Relaxed structures from a DFT study of these cases:
- cleavage on the (0001) plane of Co (P63/mmc)
- the (0001) surface of Co (P63/mmc); cut between atomic planes 1.98 Å apart

They can include metastable forms, forms that only their symmetry keeps from distorting, and reference structures, such as a clean host or a free molecule. Many lattices were held, and may come from another functional. Learned potentials proposed many of the starting structures, and made any amorphous part.

The crystal (Co, net moment 3.1 μB), relaxed in PBEsol with the lattice free:
{"group": "P6_3/mmc", "cell": {"a": 2.457, "c": 3.969}, "sites": [["Co", "2c", "1/3", "2/3", 0.25]]}

A slab (8 Co atoms, net moment 12.9 μB), relaxed in PBEsol with the first 2 atoms held:
8
Lattice="2.4573 0 0 1.2287 2.1281 0 0 0 26.4" pbc="T T F"
Co 1.229 0.709 12.203
Co 2.457 1.418 14.187
Co 2.455 1.421 6.29
Co 1.227 0.711 8.217
Co 2.459 1.418 10.236
Co 1.23 0.709 16.155
Co 2.455 1.417 18.173
Co 1.226 0.706 20.1

The crystal (Co, net moment 3.5 μB), relaxed in r2SCAN with the lattice free:
{"group": "P6_3/mmc", "cell": {"a": 2.469, "c": 4.014}, "sites": [["Co", "2c", "1/3", "2/3", 0.25]]}

The crystal (Co, net moment 3.3 μB), relaxed in RPBE with the lattice free:
{"group": "P6_3/mmc", "cell": {"a": 2.516, "c": 4.071}, "sites": [["Co", "2c", "1/3", "2/3", 0.25]]}
